Relaxed structures from a DFT study of the Σ11 (332)[1-10] symmetric tilt grain boundary in bcc Ta

They can include metastable forms and reference structures, such as a clean host or a free molecule. Learned potentials proposed many of the starting structures, and made any amorphous part.

One form of the boundary (Ta40), relaxed in r2SCAN:
{"group": "Pnma", "cell": {"a": 5.48, "b": 4.674, "c": 28.386}, "sites": [["Ta", "4c", 0.0008, 0.75, 0.8658], ["Ta", "4c", 0.0463, 0.75, 0.5864], ["Ta", "4c", 0.0483, 0.25, 0.3182], ["Ta", "4c", 0.092, 0.75, 0.9629], ["Ta", "4c", 0.0944, 0.25, 0.2265], ["Ta", "4c", 0.1373, 0.75, 0.4878], ["Ta", "4c", 0.1823, 0.75, 0.0618], ["Ta", "4c", 0.195, 0.25, 0.7777], ["Ta", "4c", 0.2237, 0.75, 0.3875], ["Ta", "4c", 0.2362, 0.25, 0.6643]]}

One form of the boundary (Ta38), relaxed in r2SCAN:
{"group": "Pbam", "cell": {"a": 5.48, "b": 26.991, "c": 4.674}, "sites": [["Ta", "2c", 0, 0.5, 0], ["Ta", "4g", 0.0453, 0.0521, 0], ["Ta", "4g", 0.0871, 0.3947, 0], ["Ta", "4g", 0.1272, 0.1597, 0], ["Ta", "4g", 0.1685, 0.2793, 0], ["Ta", "4h", 0.0418, 0.7747, 0.5], ["Ta", "4h", 0.088, 0.6784, 0.5], ["Ta", "4h", 0.1374, 0.8717, 0.5], ["Ta", "4h", 0.1831, 0.5779, 0.5], ["Ta", "4h", 0.228, 0.9742, 0.5]]}

The boundary's supercell (Ta160), relaxed in r2SCAN:
160
Lattice="9.3474 5.4804 0 -9.3474 5.4804 0 0 0 28.3857" pbc="T T T"
Ta -3.508 3.359 0.283
Ta 1.166 3.359 0.284
Ta -3.508 8.839 0.283
Ta 1.166 8.839 0.283
Ta -1.171 1.877 0.993
Ta -5.845 7.357 0.993
Ta -1.171 7.357 0.993
Ta 3.502 7.357 0.993
Ta -8.182 5.856 1.693
Ta -3.509 5.857 1.693
Ta 1.165 5.857 1.693
Ta 5.839 5.856 1.693
Ta -5.845 4.372 2.39
Ta -1.172 4.372 2.391
Ta 3.502 4.372 2.39
Ta -1.172 9.852 2.39
Ta -3.509 2.892 3.134
Ta 1.165 2.893 3.134
Ta -3.509 8.373 3.134
Ta 1.165 8.373 3.134
Ta -1.173 1.384 3.746
Ta -5.846 6.864 3.747
Ta -1.172 6.865 3.748
Ta 3.502 6.865 3.747
Ta -8.182 5.415 4.599
Ta -3.508 5.414 4.599
Ta 1.165 5.415 4.599
Ta 5.839 5.414 4.598
Ta -5.846 3.857 5.099
Ta -1.172 3.858 5.1
Ta 3.502 3.857 5.099
Ta -1.172 9.337 5.099
Ta -3.506 2.456 6.247
Ta 1.167 2.456 6.249
Ta -3.506 7.936 6.246
Ta 1.168 7.936 6.248
Ta -1.17 0.867 6.366
Ta -5.843 6.347 6.368
Ta -1.17 6.349 6.37
Ta 3.504 6.348 6.368
Ta -5.839 3.608 7.704
Ta -1.166 3.607 7.705
Ta 3.507 3.607 7.704
Ta -1.166 9.088 7.705
Ta -8.177 5.197 7.826
Ta -3.504 5.196 7.824
Ta 1.17 5.196 7.825
Ta 5.843 5.196 7.824
Ta -1.165 1.117 8.972
Ta -5.839 6.598 8.973
Ta -1.165 6.597 8.975
Ta 3.509 6.597 8.973
Ta -3.502 2.675 9.473
Ta 1.171 2.675 9.474
Ta -3.503 8.156 9.473
Ta 1.172 8.156 9.474
Ta -5.839 4.126 10.325
Ta -1.165 4.125 10.326
Ta 3.509 4.125 10.325
Ta -1.164 9.606 10.325
Ta -8.176 5.634 10.939
Ta -3.502 5.634 10.939
Ta 1.172 5.634 10.939
Ta 5.846 5.634 10.938
Ta -1.165 1.633 11.681
Ta -5.839 7.114 11.681
Ta -1.165 7.113 11.683
Ta 3.508 7.113 11.682
Ta -3.502 3.118 12.379
Ta 1.172 3.118 12.379
Ta -3.503 8.599 12.379
Ta 1.172 8.599 12.38
Ta -5.839 4.619 13.079
Ta -1.166 4.619 13.08
Ta 3.508 4.619 13.079
Ta -1.166 10.1 13.079
Ta -8.176 6.101 13.789
Ta -3.503 6.101 13.789
Ta 1.171 6.101 13.789
Ta 5.845 6.101 13.789
Ta -1.166 2.122 14.476
Ta 3.508 2.122 14.475
Ta -1.166 7.602 14.477
Ta 3.508 7.602 14.476
Ta -3.502 3.604 15.186
Ta 1.171 3.604 15.186
Ta 5.845 3.604 15.186
Ta 1.171 9.084 15.186
Ta -5.839 5.105 15.886
Ta -1.165 5.104 15.886
Ta 3.509 5.104 15.886
Ta 8.182 5.105 15.886
Ta 1.172 1.109 16.583
Ta -3.502 6.589 16.583
Ta 1.172 6.589 16.584
Ta 5.845 6.589 16.583
Ta -1.165 2.588 17.326
Ta 3.509 2.588 17.326
Ta -1.165 8.068 17.326
Ta 3.509 8.068 17.326
Ta -3.502 4.096 17.94
Ta 1.172 4.096 17.941
Ta 5.846 4.096 17.94
Ta 1.173 9.576 17.939
Ta -5.839 5.547 18.791
Ta -1.165 5.546 18.792
Ta 3.508 5.547 18.792
Ta 8.182 5.546 18.792
Ta 1.172 1.624 19.292
Ta -3.502 7.104 19.291
Ta 1.172 7.103 19.293
Ta 5.846 7.104 19.292
Ta -1.168 3.025 20.441
Ta 3.506 3.024 20.439
Ta -1.167 8.505 20.442
Ta 3.506 8.505 20.44
Ta -3.504 4.613 20.561
Ta 1.17 4.612 20.563
Ta 5.843 4.614 20.56
Ta 1.17 10.094 20.558
Ta 1.166 1.873 21.898
Ta -3.507 7.353 21.896
Ta 1.166 7.354 21.898
Ta 5.839 7.353 21.897
Ta -5.843 5.765 22.017
Ta -1.17 5.765 22.018
Ta 3.504 5.765 22.017
Ta 8.177 5.764 22.019
Ta -3.509 4.364 23.166
Ta 1.165 4.364 23.168
Ta 5.839 4.363 23.165
Ta 1.165 9.844 23.164
Ta -1.172 2.805 23.667
Ta 3.503 2.805 23.666
Ta -1.171 8.286 23.667
Ta 3.502 8.286 23.666
Ta 1.164 1.355 24.518
Ta -3.509 6.835 24.518
Ta 1.165 6.836 24.519
Ta 5.839 6.835 24.518
Ta -5.846 5.327 25.131
Ta -1.172 5.327 25.131
Ta 3.502 5.327 25.132
Ta 8.176 5.327 25.132
Ta -3.508 3.848 25.875
Ta 1.165 3.847 25.876
Ta 5.839 3.847 25.874
Ta 1.165 9.328 25.874
Ta -1.172 2.362 26.573
Ta 3.503 2.362 26.572
Ta -1.172 7.843 26.572
Ta 3.502 7.843 26.572
Ta 1.166 0.861 27.272
Ta -3.508 6.342 27.272
Ta 1.166 6.342 27.272
Ta 5.839 6.342 27.272
Ta -5.845 4.86 27.982
Ta -1.171 4.86 27.982
Ta 3.503 4.86 27.982
Ta 8.176 4.86 27.982

The cleaved cell (Ta40), relaxed in r2SCAN:
40
Lattice="4.6737 0 0 0 5.4804 0 0 0 41.3857" pbc="T T F"
Ta 3.503 3.618 7.24
Ta 1.166 5.196 7.709
Ta 3.503 1.02 8.37
Ta 1.166 2.636 8.906
Ta 3.503 4.095 9.796
Ta 1.166 0.139 10.435
Ta 3.503 1.625 11.135
Ta 1.166 3.113 11.834
Ta 3.503 4.633 12.535
Ta 1.166 0.639 13.248
Ta 3.503 2.136 13.934
Ta 1.166 3.622 14.652
Ta 3.503 5.126 15.368
Ta 1.166 1.134 16.054
Ta 3.503 2.613 16.789
Ta 1.166 4.124 17.402
Ta 3.503 0.092 18.257
Ta 1.166 1.649 18.758
Ta 3.503 3.061 19.911
Ta 1.166 4.652 20.028
Ta 1.166 1.912 21.358
Ta 3.503 0.321 21.474
Ta 1.166 4.389 22.628
Ta 3.503 2.832 23.129
Ta 1.166 1.383 23.984
Ta 3.503 5.353 24.596
Ta 1.166 3.874 25.331
Ta 3.503 2.386 26.018
Ta 1.166 0.882 26.734
Ta 3.503 4.876 27.452
Ta 1.166 3.379 28.138
Ta 3.503 1.893 28.851
Ta 1.166 0.373 29.551
Ta 3.503 4.365 30.25
Ta 1.166 2.88 30.951
Ta 3.503 1.355 31.59
Ta 1.166 5.377 32.48
Ta 3.503 3.76 33.015
Ta 1.166 2.455 33.677
Ta 3.503 0.878 34.146
